Relaxed point defects in Pb3GeO5 (P21)

Each is one defect in a periodic cell, named by the atoms that it adds and removes. Nearby atoms may have rearranged, and its site needn't be the most stable one. Unless it was free, the lattice is the bulk crystal's, which may come from another functional.

One interstitial H atom (Ge8HO40Pb24, charge +1), loosely relaxed in r2SCAN:
73
Lattice="-0.6145 0 11.0646 10.3161 0 5.5268 -0.3072 10.5546 5.5323" pbc="T T T"
Pb 0.075 0.038 0.083
O 1.671 0.978 1.709
Ge 2.388 0.085 3.073
O 4.118 0.446 3.303
O 6.849 0.767 4.444
O 1.567 0.756 4.517
O 0.382 7.37 4.945
Pb -0.3 5.308 5.434
Pb -0.254 0.054 5.707
Pb 2.283 2.632 5.678
Pb 7.542 2.656 5.756
O 4.365 2.037 6.068
O 3.124 6.038 6.541
O 6.707 0.954 7.193
O 1.397 1.087 7.232
O 0.555 5.832 7.831
O 5.913 5.775 7.784
Ge 7.63 5.358 8.026
Ge 2.29 5.619 8.026
O 7.842 3.602 8.153
O 2.591 3.813 8.184
Pb 5.01 2.359 8.295
Pb 10.054 2.5 8.324
Pb 4.984 7.822 8.309
Pb -0.457 7.859 8.341
O 1.778 8.905 8.51
Ge 2.082 0.142 8.583
Ge 7.402 0.091 8.599
O 3.826 0.428 8.822
H 1.956 3.407 8.81
O 9.111 0.471 8.899
O 8.376 6.233 9.389
O 3.064 6.374 9.409
O 6.452 0.852 9.922
O 1.269 0.82 10.026
O 0.056 7.393 10.532
O 5.431 7.375 10.508
Pb 7.553 7.911 10.822
Pb 2.166 7.974 10.867
Pb -0.607 5.307 10.976
Pb 4.705 5.325 10.991
Pb 4.75 10.534 11.135
Pb 4.712 0.015 11.167
Pb 7.2 2.68 11.353
Pb 1.928 2.662 11.497
O 9.303 2.103 11.644
O 4.031 2.067 11.681
O 2.83 5.999 12.086
O 8.15 5.964 12.092
O 6.398 0.946 12.705
O 0.3 5.726 13.332
O 5.604 5.745 13.325
Ge 2.036 5.385 13.565
Ge 7.334 5.376 13.566
O 2.321 3.642 13.736
O 7.569 3.622 13.717
Pb 9.73 2.514 13.835
Pb -0.726 7.753 13.797
Pb 4.632 7.785 13.83
Pb 4.556 2.47 13.888
O 1.445 8.962 13.981
Ge 7.102 0.092 14.1
O 6.835 8.906 14.059
O 8.823 0.495 14.347
O 2.76 6.304 14.909
O 8.06 6.271 14.924
O 5.099 7.364 16.036
Pb 1.874 7.977 16.262
Pb 7.209 7.915 16.375
Pb 4.386 5.318 16.514
O 9.022 2.076 17.174
O 7.851 5.965 17.632
O 6.567 8.897 19.548

One interstitial H atom (Ge8HO40Pb24, charge -1), loosely relaxed in r2SCAN:
73
Lattice="-0.6145 0 11.0646 10.3161 0 5.5268 -0.3072 10.5546 5.5323" pbc="T T T"
Pb -0.002 0.101 0.079
O 1.515 1.153 1.66
Ge 2.494 0.077 2.801
Pb -0.136 2.459 2.788
O 4.101 0.644 3.493
O 1.547 0.868 4.273
O 6.896 0.708 4.535
O 0.361 7.371 4.938
Pb -0.155 0.015 5.458
Pb 4.99 0.055 5.62
Pb 2.244 2.644 5.63
Pb 7.467 2.689 5.832
O 4.335 2.129 6.112
O 3.171 6.098 6.592
H 2.975 10.05 7.031
O 1.412 0.985 7.11
O 6.63 1.018 7.23
O 0.604 5.783 7.772
O 5.88 5.827 7.778
Ge 2.333 5.418 8.019
Ge 7.601 5.411 8.015
O 2.603 3.68 8.141
O 7.801 3.667 8.12
Pb 4.749 2.528 8.309
Pb -0.393 7.804 8.306
Pb 4.884 7.819 8.309
Ge 2.052 0.146 8.547
Ge 7.381 0.094 8.551
O 9.126 0.427 8.713
O 1.628 8.946 8.724
O 3.774 0.493 8.841
O 3.042 6.307 9.399
O 8.345 6.287 9.379
O 1.169 0.869 9.929
O 6.625 0.668 10.057
O 0.035 7.314 10.523
O 5.39 7.381 10.505
Pb 2.131 7.958 10.828
Pb 7.5 7.969 10.79
Pb 4.676 5.316 10.951
Pb 9.981 5.324 10.969
Pb 4.697 0.009 11.191
Pb 7.226 2.623 11.277
Pb 1.888 2.707 11.32
O 9.336 2.027 11.532
O 3.988 2.086 11.644
O 2.847 5.973 12.1
O 8.151 6.061 12.085
O 6.321 1.013 12.763
O 5.598 5.746 13.293
O 0.286 5.751 13.319
Ge 7.331 5.378 13.516
O 7.623 3.64 13.582
Ge 2.013 5.374 13.557
Pb 9.838 2.474 13.739
O 2.266 3.634 13.728
Pb 4.515 2.539 13.848
Pb -0.74 7.773 13.788
Pb 4.616 7.776 13.785
O 6.799 8.903 13.926
O 1.455 8.96 13.995
Ge 7.07 0.116 14.11
O 8.802 0.484 14.307
O 8.015 6.228 14.924
O 2.733 6.278 14.914
O 5.085 7.382 15.998
Pb 1.856 7.969 16.28
Pb 7.198 7.951 16.288
Pb 4.359 5.344 16.516
Pb 9.636 5.272 16.502
O 8.957 2.133 17.128
O 7.835 6.056 17.642
O 6.499 8.924 19.501

One interstitial H atom (Ge8HO40Pb24, atomic moments summing to 0.5 μB), loosely relaxed in r2SCAN:
73
Lattice="-0.6145 0 11.0646 10.3161 0 5.5268 -0.3072 10.5546 5.5323" pbc="T T T"
Pb 0.034 0.106 0.08
O 1.671 0.997 1.679
Ge 2.385 0.119 3.055
O 4.118 0.476 3.274
O 6.917 0.706 4.527
O 1.561 0.77 4.497
O 0.474 7.304 4.939
H 0.028 7.953 5.499
Pb -0.292 0.101 5.619
Pb 5.026 0.064 5.632
Pb 2.213 2.701 5.784
Pb 7.521 2.673 5.782
O 4.332 2.135 6.076
O 3.203 6.098 6.567
O 1.36 1.03 7.208
O 6.653 1.034 7.227
O 0.596 5.766 7.777
O 5.942 5.784 7.753
Ge 2.336 5.432 7.984
Ge 7.666 5.424 8.012
O 2.622 3.689 8.081
O 7.936 3.682 8.08
Pb 4.801 2.53 8.292
Pb 10.121 2.532 8.308
Pb -0.373 7.837 8.327
Pb 4.915 7.796 8.267
O 1.807 8.93 8.481
Ge 2.095 0.117 8.552
Ge 7.399 0.124 8.565
O 3.827 0.491 8.775
O 9.134 0.479 8.76
O 3.056 6.295 9.368
O 8.369 6.264 9.417
O 1.291 0.74 10.024
O 6.607 0.717 10.055
O 0.087 7.392 10.536
O 5.387 7.378 10.479
Pb 2.21 7.951 10.815
Pb 7.477 7.962 10.793
Pb 4.663 5.313 10.945
Pb 9.885 5.181 11.016
Pb 4.724 0.074 11.158
Pb 1.905 2.675 11.334
Pb 7.189 2.651 11.361
O 4.029 2.136 11.635
O 9.335 2.167 11.619
O 2.812 5.996 12.08
O 8.115 6.001 12.122
O 6.35 0.989 12.764
O 5.565 5.719 13.34
O 0.275 5.729 13.356
Ge 2.01 5.371 13.548
Ge 7.296 5.363 13.578
Pb -0.729 7.772 13.645
O 2.284 3.628 13.676
O 7.589 3.623 13.684
Pb 4.639 7.801 13.75
Pb 4.483 2.513 13.864
Pb 9.816 2.509 13.851
O 1.527 8.928 13.931
O 6.82 8.933 13.938
Ge 7.102 0.097 14.113
O 8.836 0.473 14.296
O 2.741 6.255 14.908
O 7.99 6.241 14.959
O 5.06 7.415 15.989
Pb 2.098 7.996 16.243
Pb 7.183 7.994 16.282
Pb 4.403 5.335 16.487
Pb 9.676 5.328 16.466
O 9.042 2.151 17.143
O 7.938 6.142 17.696
O 6.556 8.903 19.515
